Relaxed structures: Pm-3m Ca3PN(100) on I4/mmm Ca4As2O(001)

2 cells of Ca3PN(100) on 2 of Ca4As2O(001), with [001] along [010]; the film is strained by −3.6% and −3.6% in the plane and +1.3% along its normal. The learned potential PET-MAD placed the film on the substrate, for up to three pairs of terminations. DFT then relaxed up to 6 Å on each side of the interface, with the rest of the substrate held and the rest of the film rigid, and the same atoms of each slab alone.

The interface (12 As, 54 Ca, 10 N, 6 O and 10 P atoms), relaxed in r2SCAN+rVV10:
92
Lattice="4.5304 0 0 0 9.0607 0 0 0 60.48" pbc="T T F"
Ca 0.002 0.004 7.055
Ca 0.002 4.535 7.055
As 2.263 2.263 7.461
As 2.263 6.793 7.461
O 4.53 4.529 9.526
O 4.53 9.06 9.526
Ca 2.263 0 9.573
Ca 4.527 2.265 9.576
Ca 2.263 4.531 9.573
Ca 4.527 6.795 9.576
As 2.265 2.265 11.674
As 2.265 6.795 11.674
Ca 0 0 12.203
Ca 0 4.53 12.203
Ca 2.265 2.265 14.619
Ca 2.265 6.795 14.619
As 0 0 15.148
As 0 4.53 15.148
Ca 2.265 0 17.25
Ca 0 2.265 17.25
O 2.265 2.265 17.25
Ca 2.265 4.53 17.25
Ca 0 6.795 17.25
O 2.265 6.795 17.25
As 0 0 19.353
As 0 4.53 19.353
Ca 2.265 2.265 19.882
Ca 2.265 6.795 19.882
Ca 0 0 22.298
Ca 0 4.53 22.298
As 2.265 2.265 22.827
As 2.265 6.795 22.827
O 0 0.006 24.823
Ca 0 6.812 24.846
Ca 2.265 0.022 24.931
Ca 2.265 4.515 24.898
Ca 0 2.257 25.004
O 0 4.538 24.962
As 2.266 6.754 26.981
As 2.266 2.339 27.165
Ca 0 4.666 27.381
Ca 0 8.888 27.527
N 0 8.81 29.742
Ca 2.265 7.95 29.862
Ca 4.527 1.916 30.056
P 2.264 2.246 32.125
Ca 0.001 4.737 32.193
Ca 0.001 8.612 32.156
P 2.266 6.691 32.482
Ca 0 2.181 34.275
Ca 2.266 4.413 34.543
N 0.001 4.463 34.458
N 0 8.982 34.503
Ca 2.266 9.025 34.537
Ca 0 6.723 34.724
P 2.266 2.193 36.893
Ca 0.001 4.458 36.893
P 2.266 6.723 36.893
Ca 0.001 8.988 36.893
Ca 0.001 2.193 39.271
N 0.001 4.458 39.271
Ca 2.266 4.458 39.271
Ca 0.001 6.723 39.271
N 0.001 8.988 39.271
Ca 2.266 8.988 39.271
P 2.266 2.193 41.65
Ca 0.001 4.458 41.65
P 2.266 6.723 41.65
Ca 0.001 8.988 41.65
Ca 0.001 2.193 44.028
N 0.001 4.458 44.028
Ca 2.266 4.458 44.028
Ca 0.001 6.723 44.028
N 0.001 8.988 44.028
Ca 2.266 8.988 44.028
P 2.266 2.193 46.407
Ca 0.001 4.458 46.407
P 2.266 6.723 46.407
Ca 0.001 8.988 46.407
Ca 0 2.19 48.541
N 0 4.454 48.753
Ca 2.266 4.502 48.778
Ca 2.266 8.948 48.783
N 0 8.99 48.823
Ca 4.529 6.712 49.019
P 2.263 2.161 50.815
Ca 4.528 0.232 51.131
Ca 0 3.992 51.129
P 2.261 6.819 51.169
Ca 4.527 6.393 53.133
N 4.528 4.291 53.415
Ca 2.264 3.579 53.5

The strained slab of Pm-3m Ca3PN(100) alone (30 Ca, 10 N and 10 P atoms), relaxed in r2SCAN+rVV10:
50
Lattice="4.5304 0 0 0 9.0607 0 0 0 38.4" pbc="T T F"
Ca 2.269 8.171 7.357
N 0.003 8.875 7.408
Ca 0.002 1.925 7.727
P 2.268 2.325 9.643
Ca 0.006 4.798 9.728
Ca 0.005 8.564 9.71
P 2.27 6.729 10.017
Ca 0.004 2.219 11.82
N 0.005 4.5 12.005
Ca 2.27 4.466 12.078
N 0.005 9.022 12.064
Ca 2.27 9.049 12.082
Ca 0.004 6.758 12.287
P 2.271 2.234 14.438
Ca 0.006 4.499 14.438
P 2.271 6.764 14.438
Ca 0.006 9.029 14.438
Ca 0.006 2.234 16.816
N 0.006 4.499 16.816
Ca 2.271 4.499 16.816
Ca 0.006 6.764 16.816
N 0.006 9.029 16.816
Ca 2.271 9.029 16.816
P 2.271 2.234 19.195
Ca 0.006 4.499 19.195
P 2.271 6.764 19.195
Ca 0.006 9.029 19.195
Ca 0.006 2.234 21.574
N 0.006 4.499 21.574
Ca 2.271 4.499 21.574
Ca 0.006 6.764 21.574
N 0.006 9.029 21.574
Ca 2.271 9.029 21.574
P 2.271 2.234 23.952
Ca 0.006 4.499 23.952
P 2.271 6.764 23.952
Ca 0.006 9.029 23.952
Ca 0.005 2.231 26.086
N 0.006 4.495 26.298
Ca 2.272 4.543 26.323
Ca 2.271 8.989 26.328
N 0.006 9.031 26.368
Ca 0.004 6.753 26.565
P 2.268 2.202 28.36
Ca 0.003 0.273 28.677
Ca 0.006 4.033 28.675
P 2.267 6.86 28.715
Ca 0.002 6.434 30.678
Ca 2.27 3.62 31.045
N 0.003 4.332 30.961

The interface (12 As, 54 Ca, 10 N, 6 O and 10 P atoms), relaxed in r2SCAN+rVV10:
92
Lattice="4.5304 0 0 0 9.0607 0 0 0 60.48" pbc="T T F"
Ca 0.002 0.004 6.897
Ca 0.002 4.535 6.897
As 2.263 2.263 7.303
As 2.263 6.793 7.303
Ca 2.263 0 9.415
Ca 4.527 2.265 9.418
Ca 2.263 4.531 9.415
O 4.53 4.529 9.368
Ca 4.527 6.795 9.418
O 4.53 9.06 9.368
As 2.265 2.265 11.516
As 2.265 6.795 11.516
Ca 0 0 12.045
Ca 0 4.53 12.045
Ca 2.265 2.265 14.461
Ca 2.265 6.795 14.461
As 0 0 14.99
As 0 4.53 14.99
Ca 2.265 0 17.092
Ca 0 2.265 17.092
O 2.265 2.265 17.092
Ca 2.265 4.53 17.092
Ca 0 6.795 17.092
O 2.265 6.795 17.092
As 0 0 19.195
As 0 4.53 19.195
Ca 2.265 2.265 19.724
Ca 2.265 6.795 19.724
Ca 0 0 22.14
Ca 0 4.53 22.14
As 2.265 2.265 22.669
As 2.265 6.795 22.669
O 0 4.533 24.716
Ca 0 6.779 24.727
Ca 2.266 9.059 24.704
Ca 0 2.287 24.786
Ca 2.266 4.531 24.819
O 0 9.059 24.777
As 2.266 2.175 26.881
As 2.266 6.855 26.881
Ca 0 9.003 27.176
Ca 0.001 4.723 27.53
Ca 2.268 2.5 29.818
P 0.004 4.207 30.248
Ca 0.004 6.845 31.313
Ca 2.27 4.655 32.043
N 2.269 2.137 32.148
N 2.268 6.926 32.145
Ca 0.004 2.446 32.486
Ca 2.27 9.046 32.853
Ca 2.265 6.628 34.567
Ca 2.268 2.419 34.725
P 0.004 0.128 34.781
P 0.002 4.5 34.75
Ca 2.267 0.027 37.029
Ca 0.002 2.292 37.029
N 2.267 2.292 37.029
Ca 2.267 4.557 37.029
Ca 0.002 6.822 37.029
N 2.267 6.822 37.029
P 0.002 0.027 39.408
Ca 2.267 2.292 39.408
P 0.002 4.557 39.408
Ca 2.267 6.822 39.408
Ca 2.267 0.027 41.786
Ca 0.002 2.292 41.786
N 2.267 2.292 41.786
Ca 2.267 4.557 41.786
Ca 0.002 6.822 41.786
N 2.267 6.822 41.786
P 0.002 0.027 44.165
Ca 2.267 2.292 44.165
P 0.002 4.557 44.165
Ca 2.267 6.822 44.165
Ca 2.267 0.027 46.543
Ca 0.002 2.292 46.543
N 2.267 2.292 46.543
Ca 2.267 4.557 46.543
Ca 0.002 6.822 46.543
N 2.267 6.822 46.543
P 0.002 4.648 48.752
P 4.529 9.038 48.759
Ca 2.265 6.964 48.858
Ca 2.263 2.085 49.02
Ca 2.267 4.522 50.679
Ca 0.002 7.006 51.06
N 2.265 2.416 51.424
N 2.267 6.675 51.36
Ca 2.268 0.145 51.555
Ca 0.003 2.327 52.275
P 4.527 8.714 53.359
Ca 2.262 7.044 53.645

The strained slab of Pm-3m Ca3PN(100) alone (30 Ca, 10 N and 10 P atoms), relaxed in r2SCAN+rVV10:
50
Lattice="4.5304 0 0 0 9.0607 0 0 0 38.4" pbc="T T F"
Ca 2.269 2.58 7.281
P 0.004 4.194 7.61
Ca 0.004 6.792 8.774
N 2.269 2.135 9.534
Ca 2.27 4.652 9.459
N 2.269 6.926 9.564
Ca 0.004 2.452 9.875
Ca 2.27 9.048 10.26
Ca 2.269 6.632 11.982
Ca 2.269 2.416 12.135
P 0.004 0.13 12.191
P 0.004 4.503 12.157
Ca 2.269 0.028 14.439
Ca 0.004 2.293 14.439
N 2.269 2.293 14.439
Ca 2.269 4.559 14.439
Ca 0.004 6.824 14.439
N 2.269 6.824 14.439
P 0.004 0.028 16.817
Ca 2.269 2.293 16.817
P 0.004 4.559 16.817
Ca 2.269 6.824 16.817
Ca 2.269 0.028 19.196
Ca 0.004 2.293 19.196
N 2.269 2.293 19.196
Ca 2.269 4.559 19.196
Ca 0.004 6.824 19.196
N 2.269 6.824 19.196
P 0.004 0.028 21.575
Ca 2.269 2.293 21.575
P 0.004 4.559 21.575
Ca 2.269 6.824 21.575
Ca 2.269 0.028 23.953
Ca 0.004 2.293 23.953
N 2.269 2.293 23.953
Ca 2.269 4.559 23.953
Ca 0.004 6.824 23.953
N 2.269 6.824 23.953
P 0.004 4.649 26.162
P 0.001 9.04 26.169
Ca 2.267 6.965 26.268
Ca 2.264 2.086 26.43
Ca 2.269 4.524 28.089
Ca 0.004 7.007 28.47
N 2.267 2.418 28.834
N 2.269 6.676 28.769
Ca 2.27 0.146 28.965
Ca 0.005 2.328 29.684
P 4.529 8.715 30.769
Ca 2.264 7.045 31.055
